Relaxed point defects in In2GaAlAs4 (R3m)

Each is one defect in a periodic cell, named by the atoms that it adds and removes. Nearby atoms may have rearranged, and its site needn't be the most stable one. Unless it was free, the lattice is the bulk crystal's, which may come from another functional.

One As vacancy (Al7As27Ga7In14, charge +3), relaxed in r2SCAN+rVV10:
55
Lattice="-10.3653 -3.5907 0 -8.2923 7.1813 0 -2.0731 -1.1969 -13.6033" pbc="T T T"
In -10.345 -1.255 -13.597
In -14.482 -1.17 -13.569
In -2.129 -1.186 -13.562
In -6.219 -1.11 -13.573
In -16.654 2.343 -13.562
In -12.359 2.348 -13.56
In -8.303 2.407 -13.559
As -14.517 -1.179 -10.976
As -10.357 -1.21 -11.006
As -6.218 -1.209 -10.977
As -16.597 2.382 -10.973
As -12.436 2.391 -10.966
As -8.288 2.389 -10.964
As -10.377 5.976 -10.963
In -12.419 -0.005 -10.054
In -10.369 -3.58 -10.043
In -16.587 0.007 -10.012
In -8.29 -0.003 -10.048
In -4.151 0.024 -10.048
In -14.52 3.584 -10.043
In -10.354 3.588 -10.021
As -10.342 -3.583 -7.413
As -12.436 -0.037 -7.422
As -8.314 0.009 -7.418
As -4.158 0.033 -7.377
As -14.537 3.559 -7.367
As -10.333 3.578 -7.35
As -6.221 3.587 -7.385
Ga -12.433 4.803 -7.091
Ga -12.389 -2.401 -6.663
Ga -8.293 -2.335 -6.659
Ga -14.476 1.156 -6.658
Ga -10.394 1.172 -6.662
Ga -6.272 1.214 -6.658
Ga -8.251 4.847 -6.65
As -8.356 -2.439 -4.196
As -12.479 -2.343 -4.2
As -14.519 1.126 -4.191
As -10.3 1.166 -4.199
As -6.266 1.255 -4.193
As -8.209 4.791 -4.188
Al -10.391 -1.208 -3.409
Al -16.514 2.379 -3.36
Al -8.303 2.448 -3.364
Al -4.194 2.351 -3.354
Al -6.744 -0.911 -3.217
Al -12.413 1.794 -3.205
Al -9.854 6.284 -3.212
As -6.145 -1.255 -0.958
As -10.377 -1.209 -0.981
As -8.257 2.345 -0.954
As -16.646 2.39 -0.951
As -4.142 2.446 -0.947
As -12.435 2.452 -0.938
As -10.434 5.935 -0.944

One As vacancy (Al7As27Ga7In14, charge -3), loosely relaxed in r2SCAN+rVV10:
55
Lattice="-10.3653 -3.5907 0 -8.2923 7.1813 0 -2.0731 -1.1969 -13.6033" pbc="T T T"
In -14.449 -1.202 -13.59
In -10.409 -1.193 -13.574
In -8.311 2.494 -13.56
In -12.427 2.509 -13.544
In -12.434 -4.593 -12.936
As -14.407 -1.455 -10.956
As -6.347 -1.125 -10.991
As -16.476 2.238 -11.01
As -10.432 -1.455 -10.948
As -12.229 2.537 -10.91
As -8.574 2.553 -10.922
In -3.874 -0.499 -10.275
In -18.868 3.083 -10.249
In -16.572 -0.217 -10.111
In -12.426 0.033 -10.096
In -8.481 0.046 -10.061
In -14.479 3.602 -10.107
In -10.357 4.425 -9.956
As -10.339 -3.611 -7.493
As -4.145 -0.026 -7.501
As -12.43 -0.026 -7.416
As -8.298 -0.007 -7.404
As -14.483 3.589 -7.421
As -10.36 3.587 -7.378
As -6.223 3.569 -7.425
Ga -12.428 -2.441 -6.67
Ga -8.29 -2.415 -6.661
Ga -14.497 1.202 -6.659
Ga -10.36 1.209 -6.632
Ga -6.178 1.192 -6.647
Ga -12.399 4.823 -6.598
Ga -8.298 4.817 -6.609
As -12.442 -2.394 -4.18
As -8.288 -2.395 -4.182
As -14.517 1.207 -4.166
As -10.362 1.19 -4.166
As -6.217 1.193 -4.159
As -12.438 4.794 -4.123
As -8.283 4.79 -4.135
Al -10.359 -1.198 -3.407
Al -6.226 -1.196 -3.384
Al -12.424 2.395 -3.395
Al -8.288 2.397 -3.382
Al -4.142 2.41 -3.39
Al -16.587 2.415 -3.345
Al -10.355 6.005 -3.336
As -10.359 -1.27 -0.992
As -6.234 -1.209 -0.955
As -12.397 2.405 -0.955
As -8.299 2.407 -0.941
As -4.169 2.437 -0.943
As -16.743 2.5 -0.914
As -10.239 6.106 -0.904
In -4.136 -0.009 -0.008
In -14.539 3.535 -0.021

One As vacancy (Al7As27Ga7In14, charge +1), relaxed in r2SCAN+rVV10:
55
Lattice="-10.3653 -3.5907 0 -8.2923 7.1813 0 -2.0731 -1.1969 -13.6033" pbc="T T T"
In -10.328 -1.189 -13.551
In -12.399 2.372 -13.557
In -8.31 2.388 -13.565
In -14.529 -1.194 -13.548
In -6.235 -1.141 -13.546
In -16.539 2.434 -13.53
As -8.444 2.461 -10.95
As -14.353 -1.298 -10.94
As -10.407 -1.335 -10.943
As -6.095 -1.081 -10.936
As -16.709 2.288 -10.932
As -12.401 2.555 -10.946
In -10.74 -3.857 -10.042
In -16.545 -0.177 -10.024
In -3.727 -0.204 -10.014
In -8.333 -0.014 -9.985
In -12.357 0.112 -9.985
In -14.634 3.643 -10.037
In -10.384 3.991 -9.995
As -10.404 -3.632 -7.398
As -12.443 -0.014 -7.363
As -8.309 -0.005 -7.365
As -4.122 -0.036 -7.383
As -14.521 3.581 -7.392
As -10.378 3.613 -7.367
As -6.225 3.568 -7.386
Ga -8.292 -2.398 -6.657
Ga -12.436 -2.406 -6.594
Ga -14.514 1.203 -6.627
Ga -10.381 1.216 -6.635
Ga -6.209 1.198 -6.644
Ga -12.442 4.791 -6.589
Ga -8.293 4.784 -6.594
As -8.306 -2.402 -4.177
As -14.503 1.191 -4.159
As -10.369 1.225 -4.173
As -6.206 1.177 -4.17
As -12.438 -2.395 -4.135
As -12.457 4.772 -4.132
As -8.288 4.778 -4.132
Al -10.362 -1.163 -3.46
Al -6.223 -1.197 -3.411
Al -16.568 2.392 -3.44
Al -12.439 2.393 -3.38
Al -8.28 2.383 -3.423
Al -4.148 2.398 -3.41
Al -10.375 5.98 -3.426
As -6.206 -1.191 -0.955
As -10.356 -1.102 -1.001
As -16.49 2.368 -0.977
As -8.283 2.376 -0.975
As -4.153 2.416 -0.962
As -10.44 5.948 -0.96
As -12.425 2.389 -0.924
In -10.352 -3.574 -0.493

One As vacancy (Al7As27Ga7In14, charge -1), relaxed in r2SCAN+rVV10:
55
Lattice="-10.3653 -3.5907 0 -8.2923 7.1813 0 -2.0731 -1.1969 -13.6033" pbc="T T T"
In -6.179 -1.179 -13.58
In -12.4 2.498 -13.577
In -8.267 2.476 -13.572
In -14.422 -1.241 -13.539
In -12.1 -4.612 -13.184
As -10.37 -1.273 -11.013
As -6.257 -1.08 -10.952
As -16.621 2.23 -10.999
As -12.501 2.442 -10.953
As -14.392 -1.519 -10.907
As -8.575 2.615 -10.943
In -10.733 -3.887 -10.566
In -16.561 -0.225 -10.065
In -14.654 3.646 -10.055
In -3.848 -0.496 -9.954
In -12.431 -0.009 -10.04
In -8.401 0.131 -10.02
In -10.673 4.082 -9.951
As -10.467 -3.663 -7.672
As -12.455 -0.04 -7.391
As -8.332 -0.007 -7.39
As -14.514 3.579 -7.394
As -6.253 3.559 -7.406
As -4.184 -0.035 -7.34
As -10.413 3.566 -7.349
Ga -12.436 -2.445 -6.651
Ga -8.35 -2.44 -6.748
Ga -8.339 4.817 -6.669
Ga -14.523 1.185 -6.65
Ga -10.397 1.184 -6.612
Ga -6.238 1.197 -6.605
Ga -12.426 4.803 -6.507
As -12.418 -2.395 -4.162
As -8.3 -2.404 -4.25
As -14.498 1.202 -4.174
As -10.352 1.19 -4.15
As -8.284 4.807 -4.183
As -6.21 1.192 -4.137
As -12.394 4.796 -4.033
Al -10.339 -1.204 -3.421
Al -6.214 -1.205 -3.401
Al -16.572 2.411 -3.444
Al -12.413 2.381 -3.375
Al -8.278 2.417 -3.421
Al -4.127 2.411 -3.395
Al -10.281 6.039 -3.269
As -10.295 -1.215 -0.989
As -6.194 -1.2 -0.954
As -16.557 2.438 -1.013
As -8.264 2.47 -0.985
As -12.346 2.361 -0.935
As -4.124 2.432 -0.94
As -10.151 6.151 -0.769
In -8.27 0.087 -0.026
In -14.439 3.552 -0.015

One As vacancy (Al7As27Ga7In14, charge -2, atomic moments summing to 0.5 μB), relaxed in r2SCAN+rVV10:
55
Lattice="-10.3653 -3.5907 0 -8.2923 7.1813 0 -2.0731 -1.1969 -13.6033" pbc="T T T"
In -14.432 -1.225 -13.57
In -10.375 -1.154 -13.596
In -6.198 -1.189 -13.599
In -12.418 2.5 -13.561
In -8.29 2.49 -13.571
In -12.269 -4.619 -13.043
As -10.393 -1.382 -10.975
As -6.309 -1.099 -10.974
As -16.553 2.228 -11.012
As -14.393 -1.488 -10.937
As -12.371 2.49 -10.93
As -8.567 2.592 -10.936
In -10.68 -4.024 -10.387
In -3.877 -0.486 -10.089
In -16.558 -0.221 -10.088
In -12.417 0.005 -10.069
In -14.578 3.622 -10.083
In -8.448 0.093 -10.041
In -10.531 4.264 -9.977
As -10.396 -3.634 -7.567
As -12.436 -0.028 -7.405
As -8.307 -0.003 -7.398
As -4.159 -0.025 -7.412
As -14.499 3.588 -7.409
As -10.384 3.587 -7.37
As -6.234 3.566 -7.417
Ga -12.425 -2.435 -6.655
Ga -8.319 -2.423 -6.699
Ga -14.507 1.196 -6.659
Ga -10.37 1.203 -6.628
Ga -6.204 1.2 -6.624
Ga -12.414 4.814 -6.553
Ga -8.315 4.819 -6.635
As -12.429 -2.393 -4.168
As -8.291 -2.399 -4.214
As -14.504 1.205 -4.175
As -10.355 1.191 -4.162
As -8.283 4.796 -4.158
As -6.212 1.193 -4.147
As -12.415 4.794 -4.08
Al -10.346 -1.2 -3.411
Al -6.219 -1.2 -3.394
Al -16.576 2.411 -3.4
Al -12.416 2.386 -3.388
Al -8.282 2.406 -3.4
Al -4.133 2.413 -3.393
Al -10.318 6.021 -3.306
As -10.322 -1.25 -0.986
As -6.214 -1.205 -0.957
As -8.283 2.435 -0.961
As -16.658 2.473 -0.97
As -12.373 2.38 -0.948
As -4.149 2.438 -0.942
As -10.205 6.125 -0.841
In -14.493 3.542 -0.027

One Ga vacancy (Al7As28Ga6In14, charge -3), loosely relaxed in r2SCAN+rVV10:
55
Lattice="-10.3653 -3.5907 0 -8.2923 7.1813 0 -2.0731 -1.1969 -13.6033" pbc="T T T"
In -14.508 -1.172 -13.595
In -10.362 -1.182 -13.583
In -6.21 -1.195 -13.574
In -2.079 -1.185 -13.564
In -12.451 2.425 -13.57
In -8.289 2.408 -13.599
As -14.505 -1.225 -10.983
As -10.371 -1.208 -10.968
As -6.187 -1.222 -10.963
As -16.587 2.396 -10.998
As -12.446 2.42 -10.957
As -8.302 2.381 -10.989
As -10.405 5.953 -10.953
In -10.389 -3.614 -9.986
In -16.578 0.001 -10.009
In -12.446 0.024 -9.984
In -8.263 -0.013 -9.992
In -4.147 0.018 -9.851
In -14.54 3.58 -9.88
In -10.342 3.569 -9.872
As -10.419 -3.623 -7.359
As -12.419 0.018 -7.359
As -8.265 -0.049 -7.364
As -6.205 3.58 -7.381
As -4.151 -0.178 -7.253
As -10.474 3.63 -7.278
As -14.418 3.656 -7.284
Ga -8.275 -2.479 -6.671
Ga -12.538 -2.388 -6.666
Ga -6.123 1.179 -6.667
Ga -14.523 1.276 -6.668
Ga -10.294 1.257 -6.67
Ga -8.334 4.716 -6.667
As -12.44 4.802 -4.402
As -12.438 -2.399 -4.166
As -8.285 -2.389 -4.171
As -14.504 1.209 -4.165
As -10.373 1.203 -4.169
As -6.218 1.192 -4.165
As -8.303 4.789 -4.169
Al -6.123 -1.238 -3.458
Al -12.431 2.519 -3.467
Al -10.456 5.94 -3.457
Al -10.362 -1.19 -3.435
Al -16.588 2.401 -3.435
Al -8.29 2.398 -3.43
Al -4.14 2.406 -3.433
As -10.366 -1.192 -0.977
As -6.221 -1.176 -0.991
As -16.59 2.406 -0.979
As -12.433 2.404 -1.001
As -8.306 2.407 -0.972
As -4.145 2.395 -0.977
As -10.361 5.997 -0.994
In -14.499 3.613 -0.007

One Ga vacancy (Al7As28Ga6In14, charge -2, atomic moments summing to 0.5 μB), loosely relaxed in r2SCAN+rVV10:
55
Lattice="-10.3653 -3.5907 0 -8.2923 7.1813 0 -2.0731 -1.1969 -13.6033" pbc="T T T"
In -6.206 -1.195 -13.58
In -2.091 -1.191 -13.576
In -16.575 2.421 -13.59
In -12.442 2.417 -13.57
In -8.298 2.412 -13.561
As -14.509 -1.213 -10.994
As -10.368 -1.206 -10.997
As -6.197 -1.212 -10.965
As -16.578 2.414 -10.977
As -12.454 2.43 -10.952
As -10.412 5.967 -10.962
As -8.33 2.402 -10.944
In -10.393 -3.6 -9.998
In -16.58 0.011 -10.019
In -12.444 0.024 -10.006
In -8.278 -0.009 -9.994
In -4.156 0.029 -9.865
In -14.525 3.604 -9.861
In -10.387 3.608 -9.85
As -10.426 -3.616 -7.374
As -12.423 0.027 -7.377
As -8.268 -0.044 -7.369
As -6.204 3.58 -7.396
As -4.147 -0.166 -7.262
As -10.441 3.625 -7.225
As -14.435 3.658 -7.246
Ga -8.297 -2.471 -6.675
Ga -12.539 -2.372 -6.675
Ga -10.305 1.234 -6.657
Ga -6.13 1.186 -6.68
Ga -14.525 1.266 -6.667
Ga -8.304 4.739 -6.663
As -12.419 4.763 -4.331
As -12.441 -2.391 -4.177
As -8.303 -2.405 -4.182
As -14.512 1.185 -4.169
As -10.356 1.176 -4.168
As -6.216 1.198 -4.183
As -8.268 4.778 -4.174
Al -6.18 -1.218 -3.51
Al -12.427 2.428 -3.465
Al -10.379 5.964 -3.49
Al -10.364 -1.206 -3.423
Al -16.571 2.396 -3.414
Al -8.286 2.39 -3.423
Al -4.143 2.392 -3.415
As -10.364 -1.199 -0.976
As -6.193 -1.197 -1.033
As -16.589 2.403 -0.96
As -12.437 2.415 -0.998
As -8.295 2.405 -0.969
As -4.156 2.4 -0.96
As -10.372 5.98 -1.021
In -12.434 0.024 -0.001
In -8.271 0.002 -0.012

One Al vacancy (Al6As28Ga7In14, charge -3), loosely relaxed in r2SCAN+rVV10:
55
Lattice="-10.3653 -3.5907 0 -8.2923 7.1813 0 -2.0731 -1.1969 -13.6033" pbc="T T T"
As -14.509 -1.21 -10.99
As -10.372 -1.202 -10.975
As -6.214 -1.193 -11.022
As -16.59 2.395 -10.994
As -12.44 2.41 -11.037
As -8.311 2.403 -10.986
As -10.372 5.98 -11.021
In -10.376 -3.596 -9.982
In -16.58 0.002 -10.007
In -12.444 0.033 -10.01
In -8.283 0.009 -10.009
In -4.138 -0.01 -9.976
In -14.503 3.605 -10.008
In -10.386 3.611 -9.972
As -10.392 -3.618 -7.351
As -12.437 -0.011 -7.378
As -8.292 -0.013 -7.371
As -14.523 3.579 -7.378
As -6.216 3.569 -7.379
As -4.132 -0.027 -7.349
As -10.37 3.598 -7.345
Ga -8.311 -2.406 -6.59
Ga -14.505 1.197 -6.599
Ga -10.364 1.218 -6.59
Ga -6.19 1.189 -6.586
Ga -12.439 -2.373 -6.473
Ga -12.46 4.776 -6.479
Ga -8.264 4.773 -6.483
As -8.347 -2.411 -4.134
As -14.508 1.189 -4.144
As -10.35 1.227 -4.134
As -6.194 1.15 -4.132
As -12.378 4.834 -4.062
As -8.364 4.813 -4.066
As -12.439 -2.504 -4.05
Al -6.209 -1.282 -3.441
Al -10.453 -1.178 -3.436
Al -16.628 2.33 -3.443
Al -8.226 2.446 -3.442
Al -4.07 2.379 -3.434
Al -12.46 2.464 -3.442
As -10.369 6.032 -1.434
As -10.351 -1.208 -0.967
As -6.205 -1.156 -0.971
As -16.602 2.421 -0.976
As -12.416 2.423 -0.97
As -8.328 2.417 -0.971
As -4.149 2.397 -0.964
In -3.991 -0.056 -0.074
In -10.365 3.817 -0.092
In -8.441 7.111 -0.072
In -12.422 0.026 -0.025
In -8.291 0.026 -0.004
In -14.514 3.619 -0.03
In -6.226 3.61 -0.025

One Al vacancy (Al6As28Ga7In14, charge -2, atomic moments summing to 0.6 μB), loosely relaxed in r2SCAN+rVV10:
55
Lattice="-10.3653 -3.5907 0 -8.2923 7.1813 0 -2.0731 -1.1969 -13.6033" pbc="T T T"
In -10.366 -1.176 -13.579
As -6.199 -1.205 -11.055
As -14.512 -1.204 -10.978
As -10.371 -1.202 -10.96
As -16.589 2.394 -10.984
As -12.441 2.42 -11.04
As -8.307 2.396 -10.979
As -10.376 5.97 -11.04
In -10.386 -3.607 -9.992
In -16.587 0.005 -9.987
In -12.446 0.046 -10.014
In -8.264 -0.004 -10.014
In -4.138 -0.014 -9.99
In -14.503 3.61 -10.002
In -10.385 3.609 -9.972
As -10.404 -3.606 -7.353
As -12.443 0.005 -7.382
As -8.297 -0.014 -7.368
As -4.145 -0.022 -7.352
As -14.535 3.584 -7.375
As -10.391 3.602 -7.336
As -6.237 3.577 -7.349
Ga -8.317 -2.4 -6.586
Ga -14.512 1.206 -6.595
Ga -10.367 1.221 -6.585
Ga -6.203 1.194 -6.577
Ga -12.45 -2.362 -6.509
Ga -12.475 4.792 -6.479
Ga -8.309 4.801 -6.497
As -12.447 -2.481 -4.089
As -8.362 -2.403 -4.128
As -6.208 1.147 -4.118
As -14.5 1.176 -4.138
As -10.364 1.229 -4.125
As -12.393 4.835 -4.064
As -8.315 4.8 -4.058
Al -6.223 -1.291 -3.445
Al -10.456 -1.182 -3.437
Al -16.595 2.354 -3.426
Al -8.254 2.421 -3.411
Al -4.091 2.363 -3.431
Al -12.463 2.465 -3.43
As -10.318 6.043 -1.526
As -10.348 -1.211 -0.974
As -6.214 -1.166 -0.981
As -16.57 2.398 -0.968
As -12.393 2.439 -0.966
As -8.332 2.42 -0.953
As -4.11 2.38 -0.97
In -3.992 -0.096 -0.113
In -10.358 3.855 -0.084
In -8.406 7.09 -0.091
In -12.403 0.033 -0.006
In -14.5 3.614 -0.009
In -6.206 3.576 -0.012

One In vacancy (Al7As28Ga7In13, charge -3), loosely relaxed in r2SCAN+rVV10:
55
Lattice="-10.3653 -3.5907 0 -8.2923 7.1813 0 -2.0731 -1.1969 -13.6033" pbc="T T T"
In -14.517 -1.169 -13.578
In -10.342 -1.196 -13.568
In -8.282 2.395 -13.585
In -10.395 5.963 -13.579
In -6.212 -1.199 -13.387
In -16.585 2.413 -13.415
In -12.441 2.404 -13.416
As -14.527 -1.235 -10.962
As -8.277 2.373 -10.964
As -10.344 5.935 -10.961
As -10.39 -1.161 -10.95
As -6.212 -1.718 -10.806
As -12.86 2.635 -10.84
As -16.208 2.656 -10.836
In -10.252 -3.645 -10.102
In -8.126 -0.09 -10.096
In -4.262 -0.105 -10.095
In -16.585 0.187 -10.109
In -12.472 0.171 -10.095
In -10.499 3.464 -10.099
As -14.514 3.585 -7.687
As -10.355 -3.587 -7.42
As -12.463 0.008 -7.414
As -8.287 -0.019 -7.411
As -4.153 -0.025 -7.415
As -10.375 3.583 -7.421
As -6.208 3.6 -7.422
Ga -12.439 -2.383 -6.67
Ga -8.187 -2.436 -6.669
Ga -10.362 1.202 -6.657
Ga -6.213 1.213 -6.655
Ga -14.509 1.319 -6.66
Ga -12.527 4.736 -6.67
Ga -8.283 4.8 -6.659
As -12.439 -2.402 -4.18
As -8.283 -2.402 -4.174
As -14.512 1.19 -4.163
As -10.372 1.191 -4.167
As -6.229 1.193 -4.162
As -12.449 4.777 -4.178
As -8.293 4.789 -4.166
Al -10.356 -1.203 -3.408
Al -6.215 -1.2 -3.377
Al -16.568 2.4 -3.385
Al -12.445 2.399 -3.377
Al -8.301 2.403 -3.391
Al -4.145 2.385 -3.397
Al -10.375 5.981 -3.398
As -10.365 -1.203 -0.966
As -10.408 5.963 -0.961
As -6.189 -1.202 -0.941
As -4.14 2.348 -0.95
As -16.563 2.411 -0.942
As -12.445 2.43 -0.94
As -8.324 2.41 -0.946

One In vacancy (Al7As28Ga7In13, charge -2, atomic moments summing to 0.6 μB), loosely relaxed in r2SCAN+rVV10:
55
Lattice="-10.3653 -3.5907 0 -8.2923 7.1813 0 -2.0731 -1.1969 -13.6033" pbc="T T T"
In -14.512 -1.165 -13.596
In -10.351 -1.183 -13.579
In -8.287 2.394 -13.586
In -10.384 5.97 -13.598
In -6.207 -1.219 -13.462
In -16.592 2.424 -13.426
In -12.461 2.428 -13.447
As -14.562 -1.231 -10.975
As -10.428 -1.139 -10.958
As -8.258 2.342 -10.961
As -10.306 5.921 -10.978
As -6.166 -1.692 -10.864
As -12.877 2.681 -10.858
As -16.192 2.688 -10.845
In -10.249 -3.635 -10.079
In -4.189 -0.124 -10.054
In -16.6 0.198 -10.074
In -10.49 3.453 -10.084
In -8.172 -0.14 -10.049
In -12.526 0.163 -10.043
As -14.514 3.574 -7.681
As -10.353 -3.59 -7.412
As -12.465 0.012 -7.39
As -8.278 -0.033 -7.39
As -4.149 -0.035 -7.397
As -10.369 3.577 -7.416
As -6.206 3.605 -7.407
Ga -8.186 -2.451 -6.657
Ga -12.435 -2.389 -6.665
Ga -6.209 1.214 -6.651
Ga -12.527 4.717 -6.665
Ga -8.283 4.798 -6.65
Ga -10.358 1.202 -6.65
Ga -14.511 1.322 -6.64
As -12.44 -2.4 -4.182
As -8.284 -2.407 -4.169
As -14.511 1.186 -4.152
As -10.37 1.189 -4.164
As -6.232 1.195 -4.161
As -12.448 4.776 -4.179
As -8.289 4.788 -4.164
Al -10.356 -1.204 -3.416
Al -6.216 -1.2 -3.395
Al -16.566 2.398 -3.386
Al -12.444 2.399 -3.385
Al -8.304 2.407 -3.392
Al -4.146 2.381 -3.402
Al -10.371 5.98 -3.424
As -10.364 -1.199 -0.97
As -6.208 -1.199 -0.955
As -10.389 5.971 -0.988
As -16.558 2.407 -0.939
As -12.457 2.433 -0.943
As -8.333 2.421 -0.939
As -4.142 2.354 -0.947

One interstitial As atom (Al7As29Ga7In14, charge +1), loosely relaxed in r2SCAN+rVV10:
57
Lattice="-10.3653 -3.5907 0 -8.2923 7.1813 0 -2.0731 -1.1969 -13.6033" pbc="T T T"
In -10.379 -1.206 -13.594
In -6.207 -1.213 -13.559
In -10.371 5.98 -13.537
As -8.163 2.205 -11.101
As -16.692 2.257 -11.096
As -12.428 2.298 -11.075
As -14.511 -1.3 -11.008
As -10.368 -1.26 -10.992
As -6.207 -1.331 -10.949
As -10.353 5.879 -10.923
In -14.606 3.398 -10.171
In -10.215 3.397 -10.199
In -12.448 -0.063 -10.069
In -10.362 -3.63 -10.027
In -16.566 -0.084 -10.031
In -8.273 -0.122 -10.017
In -4.151 -0.1 -9.967
As -12.389 4.132 -8.121
As -14.677 3.304 -7.486
As -10.145 3.329 -7.51
As -10.368 -3.546 -7.393
As -8.222 -0.092 -7.388
As -12.395 0.048 -7.431
As -4.171 0.549 -7.391
As -6.321 3.641 -7.402
Ga -8.257 -2.416 -6.565
Ga -12.325 -2.225 -6.583
Ga -14.536 1.039 -6.593
Ga -10.28 1.043 -6.612
Ga -6.349 1.341 -6.561
Ga -8.326 4.883 -6.601
Ga -4.176 -1.565 -6.313
As -12.417 -2.365 -4.15
As -14.536 1.166 -4.159
As -10.358 1.169 -4.173
As -8.327 4.798 -4.157
As -8.281 -2.402 -4.124
As -6.247 1.223 -4.13
As -12.447 4.862 -4.046
Al -12.443 2.373 -3.509
Al -10.349 -1.198 -3.365
Al -16.609 2.385 -3.415
Al -8.317 2.408 -3.412
Al -4.136 2.384 -3.409
Al -10.333 6.048 -3.357
Al -6.255 -1.145 -3.341
As -12.455 2.386 -1.068
As -4.116 2.344 -0.991
As -16.634 2.363 -0.99
As -8.304 2.361 -0.993
As -10.377 -1.219 -0.937
As -6.225 -1.195 -0.924
As -10.357 5.976 -0.936
In -6.198 3.545 -0.094
In -14.536 3.553 -0.093
In -10.382 3.554 -0.063
In -12.448 0.024 -0.018

One interstitial As atom (Al7As29Ga7In14, charge +3), relaxed in r2SCAN+rVV10:
57
Lattice="-10.3653 -3.5907 0 -8.2923 7.1813 0 -2.0731 -1.1969 -13.6033" pbc="T T T"
In -14.511 -1.174 -13.602
In -16.567 2.42 -13.601
As -12.472 4.732 -11.852
As -6.228 -1.178 -10.994
As -14.549 -1.134 -10.999
As -10.452 -1.148 -11.048
As -8.209 2.319 -11.015
As -16.655 2.38 -11
As -12.405 2.352 -11.047
As -10.333 5.976 -11.019
In -10.295 -3.48 -9.927
In -12.487 -0.103 -9.858
In -16.608 0.019 -9.934
In -8.435 -0.002 -9.913
In -4.124 0.117 -9.925
In -14.618 3.52 -9.914
In -10.211 3.525 -9.937
As -10.374 -3.6 -7.336
As -12.439 0.005 -7.286
As -8.28 -0.025 -7.331
As -4.137 -0.015 -7.337
As -14.504 3.579 -7.325
As -10.36 3.574 -7.343
As -6.225 3.58 -7.339
Ga -12.433 -2.4 -6.586
Ga -8.287 -2.398 -6.588
Ga -14.527 1.2 -6.589
Ga -10.338 1.202 -6.593
Ga -6.199 1.202 -6.608
Ga -12.419 4.79 -6.604
Ga -8.287 4.79 -6.599
As -14.518 1.19 -4.157
As -10.359 1.192 -4.152
As -6.21 1.179 -4.167
As -12.442 -2.401 -4.132
As -8.297 -2.406 -4.148
As -12.444 4.77 -4.149
As -8.288 4.78 -4.145
Al -10.36 -1.193 -3.456
Al -12.44 2.377 -3.457
Al -8.274 2.383 -3.468
Al -4.151 2.398 -3.451
Al -10.365 5.973 -3.491
Al -6.223 -1.201 -3.45
Al -16.574 2.393 -3.439
As -6.249 -1.218 -1.007
As -10.387 -1.125 -1.02
As -16.536 2.397 -1.003
As -12.49 2.379 -1.018
As -8.208 2.386 -1.037
As -4.143 2.473 -1.014
As -10.368 5.984 -0.942
In -10.345 3.439 -0.166
In -10.253 -3.497 -0.124
In -8.291 0.018 -0.068
In -4.257 0.106 -0.119
In -6.211 3.633 -0.009

One interstitial As atom (Al7As29Ga7In14, charge -1), loosely relaxed in r2SCAN+rVV10:
57
Lattice="-10.3653 -3.5907 0 -8.2923 7.1813 0 -2.0731 -1.1969 -13.6033" pbc="T T T"
In -12.443 -4.73 -13.554
In -14.507 -1.151 -13.57
In -6.22 -1.155 -13.571
In -16.581 2.459 -13.569
In -10.399 -1.13 -13.544
As -8.178 2.292 -11.265
As -12.581 2.334 -11.08
As -14.559 -1.25 -10.958
As -6.234 -1.196 -10.967
As -16.603 2.402 -10.961
As -10.385 5.878 -10.955
As -10.403 -1.205 -10.941
In -10.349 3.325 -10.33
In -10.409 -3.622 -9.972
In -16.655 -0.007 -10.024
In -12.493 -0.01 -10.005
In -8.307 0.029 -9.994
In -14.533 3.625 -9.971
In -4.143 -0.049 -9.943
As -9.478 2.748 -7.951
As -10.466 4.95 -7.582
As -10.261 -3.354 -7.365
As -12.529 -0.01 -7.384
As -8.193 -0.045 -7.359
As -6.34 3.757 -7.381
As -4.286 0.191 -7.325
As -14.445 3.584 -7.35
Ga -12.464 -2.362 -6.659
Ga -10.396 1.002 -6.656
Ga -8.133 -2.343 -6.62
Ga -14.552 1.202 -6.633
Ga -6.3 1.396 -6.619
Ga -12.582 5.001 -6.486
Ga -8.317 5.125 -6.483
As -12.427 -2.369 -4.201
As -8.282 -2.34 -4.153
As -14.536 1.226 -4.17
As -10.397 1.236 -4.203
As -6.238 1.254 -4.158
As -12.49 4.843 -4.055
As -8.29 4.845 -4.073
Al -4.125 2.418 -3.472
Al -10.368 -1.146 -3.422
Al -6.249 -1.124 -3.355
Al -12.471 2.42 -3.436
Al -8.318 2.422 -3.442
Al -16.568 2.466 -3.393
Al -10.382 6.042 -3.397
As -4.063 2.382 -1.06
As -10.37 -1.154 -0.976
As -12.481 2.415 -1.001
As -8.319 2.42 -1.01
As -16.581 2.469 -0.972
As -10.369 6.043 -0.965
As -6.25 -1.124 -0.919
In -6.149 3.6 -0.227
In -10.399 3.632 -0.078

One interstitial As atom (Al7As29Ga7In14, charge -3), loosely relaxed in r2SCAN+rVV10:
57
Lattice="-10.3653 -3.5907 0 -8.2923 7.1813 0 -2.0731 -1.1969 -13.6033" pbc="T T T"
In -14.556 -1.13 -13.588
In -10.386 5.89 -13.516
In -10.519 -1.138 -13.406
In -8.316 2.382 -13.386
As -6.306 -1.185 -10.973
As -14.655 -1.076 -10.978
As -16.731 2.393 -11.04
As -12.546 2.439 -10.985
As -10.462 5.989 -10.905
As -10.477 -1.16 -10.812
As -8.675 2.563 -10.789
In -4.231 0.129 -10.052
In -16.798 0.019 -9.994
In -8.345 0.123 -10.002
In -14.686 3.56 -10.003
In -10.454 -3.587 -9.944
In -12.566 0.082 -9.934
In -11.033 3.911 -9.418
As -8.163 -0.229 -7.362
As -4.23 0.128 -7.416
As -14.685 3.498 -7.371
As -6.052 3.594 -7.369
Ga -12.558 4.808 -7.399
As -10.463 -3.663 -7.299
As -12.338 0.013 -7.309
As -9.631 3.138 -7.283
Ga -12.508 -2.388 -6.581
Ga -14.397 1.171 -6.569
Ga -6.251 1.228 -6.589
Ga -8.372 -2.533 -6.534
Ga -10.116 0.909 -6.459
Ga -8.011 4.752 -6.443
As -11.224 4.067 -5.52
As -12.519 -2.454 -4.116
As -8.386 -2.455 -4.065
As -14.434 1.215 -4.122
As -6.261 1.266 -4.128
As -10.302 1.03 -4.015
As -8.205 4.8 -4.011
Al -12.32 2.55 -3.693
Al -10.522 5.833 -3.647
Al -4.162 2.414 -3.35
Al -10.432 -1.316 -3.276
Al -6.474 -1.06 -3.297
Al -16.496 2.354 -3.297
Al -8.297 2.394 -3.325
As -12.752 4.927 -3.258
As -12.424 2.374 -1.105
As -10.356 6.005 -1.076
As -16.552 2.358 -0.873
As -8.318 2.417 -0.876
As -4.203 2.394 -0.9
As -10.431 -1.26 -0.836
As -6.397 -1.074 -0.838
In -14.456 3.643 -0.073
In -4.147 -0.039 -0.01
In -10.437 3.645 -0.018
